Relaxed surfaces of IrSeSn (Pbca)

Miller indices refer to the conventional cell with roughly a = 11.8 Å, b = 6.4 Å, c = 6.5 Å. A slab's termination, or an adsorbate's site, needn't be the most stable one. Unless it was free, the lattice is the bulk crystal's, which may come from another functional.

A (100) slab (8 Ir, 8 Se and 8 Sn atoms), relaxed in r2SCAN:
24
Lattice="6.3825 0 0 0 6.3686 0 0 0 24.5077" pbc="T T F"
Se 4.104 1.715 7.058
Se 5.469 4.899 7.058
Ir 6.231 0.726 7.761
Ir 3.343 3.911 7.761
Sn 2.38 0.021 8.415
Sn 0.811 3.205 8.415
Sn 4.067 3.057 10.103
Sn 5.506 6.241 10.103
Ir 3.146 0.706 10.987
Ir 0.046 3.89 10.987
Se 0.844 1.598 11.395
Se 2.347 4.782 11.395
Se 4.036 1.586 13.113
Se 5.538 4.771 13.113
Ir 6.337 2.478 13.521
Ir 3.237 5.663 13.521
Sn 0.876 0.128 14.405
Sn 2.315 3.312 14.405
Sn 5.572 3.163 16.092
Sn 4.002 6.348 16.092
Ir 3.04 2.458 16.747
Ir 0.152 5.642 16.747
Se 0.913 1.469 17.449
Se 2.278 4.654 17.449

A (001) slab (16 Ir, 16 Se and 16 Sn atoms), relaxed in r2SCAN:
48
Lattice="6.3825 0 0 0 11.8586 0 0 0 27.2315" pbc="T T F"
Sn 5.515 8.257 7.657
Sn 2.324 9.53 7.657
Ir 3.267 7.185 8.146
Ir 0.076 10.603 8.146
Se 0.9 0.97 8.7
Se 4.091 4.959 8.7
Se 0.942 6.535 8.71
Se 4.134 11.253 8.71
Ir 3.088 1.287 9.832
Ir 6.279 4.642 9.832
Sn 5.539 2.15 10.429
Sn 2.348 3.78 10.429
Sn 4.02 8.104 10.493
Sn 0.829 9.684 10.493
Ir 0.027 7.228 11.128
Ir 3.219 10.56 11.128
Se 2.309 0.849 12.005
Se 5.5 5.08 12.005
Se 2.297 6.749 12.051
Se 5.488 11.039 12.051
Ir 0.013 1.265 12.906
Ir 3.204 4.665 12.906
Sn 5.561 8.109 13.561
Sn 2.37 9.679 13.561
Sn 4.012 2.18 13.67
Sn 0.821 3.75 13.67
Ir 3.179 7.194 14.325
Ir 6.37 10.594 14.325
Se 0.895 0.82 15.18
Se 4.086 5.11 15.18
Se 0.882 6.778 15.226
Se 4.074 11.01 15.226
Ir 3.164 1.298 16.103
Ir 6.355 4.631 16.103
Sn 5.553 2.175 16.739
Sn 2.362 3.755 16.739
Sn 4.035 8.079 16.803
Sn 0.844 9.709 16.803
Ir 0.103 7.216 17.399
Ir 3.294 10.571 17.399
Se 2.249 0.606 18.522
Se 5.44 5.323 18.522
Se 2.292 6.899 18.532
Se 5.483 10.889 18.532
Ir 6.307 1.255 19.085
Ir 3.116 4.674 19.085
Sn 4.058 2.328 19.575
Sn 0.867 3.601 19.575

A (010) slab (16 Ir, 16 Se and 16 Sn atoms), relaxed in r2SCAN:
48
Lattice="6.3686 0 0 0 11.8586 0 0 0 25.5989" pbc="T T F"
Se 4.774 0.823 7.113
Se 4.779 6.752 7.113
Sn 6.064 3.582 7.211
Sn 3.489 9.511 7.211
Ir 0.612 1.257 8.117
Ir 2.573 7.186 8.117
Ir 3.91 4.764 8.208
Ir 5.643 10.694 8.208
Sn 3.063 2.198 8.81
Se 1.552 5.079 8.776
Sn 0.121 8.127 8.81
Se 1.633 11.008 8.776
Sn 6.244 2.223 10.396
Se 4.787 5.106 10.371
Sn 3.309 8.152 10.396
Se 4.765 11.035 10.371
Ir 3.852 1.282 11.229
Ir 0.707 4.668 11.181
Ir 5.701 7.211 11.229
Ir 2.478 10.598 11.181
Se 1.561 0.839 12.043
Se 1.623 6.769 12.043
Sn 3.093 3.754 12.052
Sn 0.092 9.683 12.052
Sn 6.277 3.754 13.547
Sn 3.276 9.683 13.547
Se 4.746 0.839 13.556
Se 4.807 6.769 13.556
Ir 0.668 1.282 14.37
Ir 3.891 4.668 14.417
Ir 2.517 7.211 14.37
Ir 5.662 10.598 14.417
Sn 3.059 2.223 15.203
Se 1.603 5.106 15.227
Sn 0.125 8.152 15.203
Se 1.581 11.035 15.227
Sn 6.247 2.198 16.788
Se 4.736 5.079 16.823
Sn 3.306 8.127 16.788
Se 4.817 11.008 16.823
Ir 0.725 4.764 17.391
Ir 2.459 10.694 17.391
Ir 3.796 1.257 17.481
Ir 5.757 7.186 17.481
Sn 2.88 3.582 18.388
Sn 0.305 9.511 18.388
Se 1.589 0.823 18.486
Se 1.595 6.752 18.486

A (101) slab (32 Ir, 32 Se and 32 Sn atoms), relaxed in r2SCAN:
96
Lattice="12.765 0 0 0 13.4605 0 0 0 25.5684" pbc="T T F"
Ir 6.025 8.196 7.514
Ir 12.456 11.257 7.734
Se 9.858 11.296 7.818
Se 7.308 4.543 7.89
Se 0.898 4.671 7.931
Sn 3.385 7.872 8.106
Se 2.127 11.263 8.052
Se 4.186 3.214 8.159
Sn 8.556 7.904 8.325
Ir 6.451 2.312 8.48
Sn 8.727 1.249 8.627
Ir 0.046 2.464 8.597
Sn 2.356 1.412 8.662
Se 10.498 3.247 8.675
Ir 3.148 5.331 8.775
Ir 9.454 5.454 8.807
Se 5.556 10.084 8.829
Sn 5.447 13.443 9.03
Sn 11.998 13.44 9.002
Sn 5.642 6.185 9.116
Sn 11.875 6.318 9.121
Se 11.979 9.409 9.051
Ir 9.685 9.798 9.878
Ir 3.228 9.874 9.901
Ir 9.664 12.695 9.928
Ir 3.151 12.739 9.961
Se 2.348 6.025 10.91
Sn 7.202 9.419 10.931
Sn 7.175 2.628 11.038
Se 8.708 5.999 10.992
Se 7.254 12.699 10.956
Se 0.874 12.784 11.025
Sn 0.793 2.665 11.115
Sn 0.919 9.353 11.05
Ir 9.567 3.701 11.227
Ir 3.17 3.723 11.301
Ir 0.03 6.799 11.553
Ir 6.419 6.804 11.573
Sn 4.035 1.249 11.726
Sn 10.419 1.197 11.71
Se 4.032 11.291 11.745
Se 10.444 11.265 11.73
Se 5.456 4.532 11.82
Se 11.833 4.552 11.832
Sn 4.04 8.007 11.761
Sn 10.404 7.969 11.791
Ir 12.75 11.293 12.716
Ir 6.415 0.731 12.808
Ir 6.35 11.322 12.761
Ir 0.015 0.76 12.853
Se 0.932 7.501 13.737
Se 7.309 7.52 13.748
Se 2.321 0.788 13.838
Se 8.733 0.762 13.824
Sn 8.726 4.046 13.807
Sn 2.361 4.083 13.777
Sn 8.73 10.804 13.843
Sn 2.346 10.856 13.858
Ir 6.346 5.249 13.995
Ir 12.735 5.254 14.015
Ir 9.595 8.329 14.267
Ir 3.198 8.351 14.342
Sn 11.846 2.7 14.518
Sn 5.59 9.425 14.53
Sn 11.972 9.388 14.453
Se 11.891 12.729 14.543
Sn 5.563 2.634 14.638
Se 4.057 6.054 14.576
Se 5.511 12.815 14.612
Se 10.417 6.028 14.659
Ir 3.101 12.818 15.641
Ir 9.614 12.775 15.607
Ir 9.537 2.179 15.667
Ir 3.08 2.254 15.69
Sn 0.89 5.735 16.447
Se 0.786 2.644 16.517
Sn 7.123 5.868 16.452
Sn 7.318 12.07 16.539
Sn 0.767 12.073 16.566
Se 7.209 1.969 16.739
Ir 3.311 6.599 16.762
Ir 9.617 6.722 16.793
Se 2.267 8.806 16.894
Sn 10.409 10.641 16.907
Sn 4.038 10.804 16.941
Ir 12.719 9.589 16.972
Ir 6.314 9.741 17.088
Sn 4.209 4.149 17.243
Se 8.579 8.839 17.409
Se 10.638 0.79 17.516
Sn 9.38 4.181 17.462
Se 11.867 7.382 17.638
Se 5.457 7.51 17.679
Ir 0.309 0.796 17.834
Se 2.907 0.757 17.751
Ir 6.74 3.857 18.055
